Relaxed point defects in Ag2HgGeTe2Se2 (C2)

Each is one defect in a periodic cell, named by the atoms that it adds and removes. Nearby atoms may have rearranged, and its site needn't be the most stable one. Unless it was free, the lattice is the bulk crystal's, which may come from another functional.

One interstitial Zn atom (Ag12Ge6Hg6Se12Te12Zn, charge +2), loosely relaxed in r2SCAN+rVV10:
49
Lattice="-4.1194 9.1623 -5.5226 4.1194 9.1623 5.5226 5.2597 0 -10.9606" pbc="T T T"
Se 1.487 7.59 -14.565
Ag 2.842 6.582 -12.507
Ag 2.856 12.47 -12.52
Te 0.817 10.55 -11.904
Hg 5.252 3.079 -10.962
Hg 5.261 14.298 -10.953
Te 2.974 7.533 -9.981
Te 2.884 13.477 -9.979
Ag 1.052 9.596 -9.378
Se -0.801 7.708 -9.141
Se 5.916 4.698 -8.923
Se 5.809 10.675 -8.938
Ge 3.941 5.846 -8.212
Ge 3.911 11.888 -8.143
Ge 3.826 18.079 -8.072
Se 2.084 4.568 -7.47
Se 1.993 10.764 -7.299
Ag 0.166 6.362 -7.165
Ag 6.929 9.272 -7.02
Ag 0.153 12.645 -6.948
Te 4.933 13.673 -6.502
Te -1.925 10.527 -6.41
Te 4.921 7.395 -6.333
Hg 2.632 2.661 -5.481
Hg 2.635 8.742 -5.481
Hg 2.631 14.816 -5.484
Te 0.345 7.396 -4.637
Te 7.177 10.533 -4.546
Te 0.331 13.672 -4.462
Ag 5.098 12.651 -4.013
Ag -1.641 9.276 -3.925
Ag 5.092 6.365 -3.805
Se 3.266 10.767 -3.659
Se 3.18 4.568 -3.494
Ge 1.438 18.078 -2.895
Ge 1.321 5.846 -2.756
Ge 1.348 11.893 -2.813
Se -0.654 4.7 -2.043
Se -0.548 10.684 -2.011
Se 6.065 7.708 -1.829
Ag 4.223 9.604 -1.583
Te 2.285 7.544 -0.997
Te 2.376 13.481 -0.978
Hg 0.003 8.777 0.004
Zn -0.007 18.256 -0.015
Te 4.443 10.553 0.943
Ag 2.415 6.575 1.518
Ag 2.394 12.468 1.56
Se 3.774 7.577 3.58

One interstitial Zn atom (Ag12Ge6Hg6Se12Te12Zn), loosely relaxed in r2SCAN+rVV10:
49
Lattice="-4.1194 9.1623 -5.5226 4.1194 9.1623 5.5226 5.2597 0 -10.9606" pbc="T T T"
Se 1.555 7.606 -14.585
Ag 2.682 6.196 -12.732
Ag 2.742 12.805 -12.26
Te 0.801 10.628 -11.929
Hg 4.903 9.48 -11.125
Hg 4.963 14.761 -11.12
Zn 5.232 6.023 -10.797
Te 3.152 7.501 -10.27
Te 2.825 13.657 -9.719
Ag 1.079 9.507 -9.458
Se -0.854 7.7 -9.155
Se 6.037 4.452 -9.086
Se 5.909 10.778 -8.931
Ge 3.454 5.339 -8.328
Ge 3.92 18.107 -8.182
Ge 3.998 11.92 -8.115
Se 2.173 10.58 -7.397
Ag 0.123 12.273 -7.293
Se 1.539 4.435 -7.085
Ag -0.011 6.57 -7.017
Ag 6.641 9.213 -6.955
Te 4.84 7.116 -6.624
Te -1.641 10.264 -6.466
Te 5.013 13.443 -6.23
Hg 2.798 15.006 -5.652
Hg 2.732 8.53 -5.571
Hg 2.584 2.57 -5.396
Te 0.572 13.53 -4.857
Te 7.165 10.505 -4.57
Te 0.347 7.528 -4.492
Ag 5.086 6.75 -3.938
Ag -1.754 9.304 -3.82
Ag 5.136 12.269 -3.713
Se 3.318 4.711 -3.575
Se 3.129 10.565 -3.507
Ge 1.391 12.047 -2.871
Ge 1.423 5.863 -2.784
Ge 1.326 17.982 -2.783
Se -0.704 11.062 -2.218
Se -0.353 4.521 -1.887
Se 6.097 7.824 -1.846
Ag 4.083 9.534 -1.345
Te 2.137 13.674 -0.944
Te 2.006 7.513 -0.808
Hg 0.349 2.311 0.319
Te 4.394 10.582 1.136
Ag 2.829 6.187 1.559
Ag 2.348 12.752 1.621
Se 3.502 7.668 3.535

One interstitial Zn atom (Ag12Ge6Hg6Se12Te12Zn, charge +1, atomic moments summing to 0.7 μB), relaxed in r2SCAN+rVV10:
49
Lattice="-4.1194 9.1623 -5.5226 4.1194 9.1623 5.5226 5.2597 0 -10.9606" pbc="T T T"
Se 1.641 7.608 -14.476
Ag 2.761 6.116 -12.639
Ag 2.797 12.672 -12.385
Te 0.78 10.591 -11.964
Hg 5.133 9.25 -11.011
Hg 5.197 14.852 -10.977
Zn 5.228 5.974 -10.93
Te 3.105 7.424 -10.157
Te 2.928 13.659 -9.893
Ag 1.01 9.493 -9.498
Se -0.879 7.665 -9.162
Se 5.687 4.452 -9.003
Se 5.901 10.816 -8.944
Ge 3.933 11.932 -8.186
Ge 3.767 5.764 -8.061
Ge 3.89 18.014 -8.142
Se 2.069 10.651 -7.464
Se 1.838 4.569 -7.296
Ag 0.124 12.44 -7.229
Ag 0.086 6.527 -7.075
Ag 6.906 9.378 -7.032
Te -1.67 10.338 -6.525
Te 4.872 7.503 -6.376
Te 4.904 13.463 -6.299
Hg 2.542 2.552 -5.495
Hg 2.576 8.74 -5.46
Hg 2.637 14.865 -5.524
Te 0.358 13.501 -4.708
Te 0.269 7.489 -4.539
Te 7.074 10.428 -4.499
Ag -1.782 9.407 -3.934
Ag 5.109 6.584 -3.842
Ag 5.146 12.366 -3.794
Se 3.285 4.659 -3.65
Se 3.156 10.65 -3.503
Ge 1.416 5.848 -2.872
Ge 1.308 11.973 -2.8
Ge 1.317 17.963 -2.808
Se -0.693 10.864 -2.096
Se -0.328 4.465 -1.935
Se 6.09 7.734 -1.78
Ag 4.184 9.561 -1.415
Te 2.246 13.642 -0.996
Te 2.103 7.466 -0.863
Hg 0.197 2.147 0.219
Te 4.374 10.568 1.092
Ag 2.377 12.731 1.547
Ag 2.515 6.176 1.594
Se 3.533 7.608 3.52
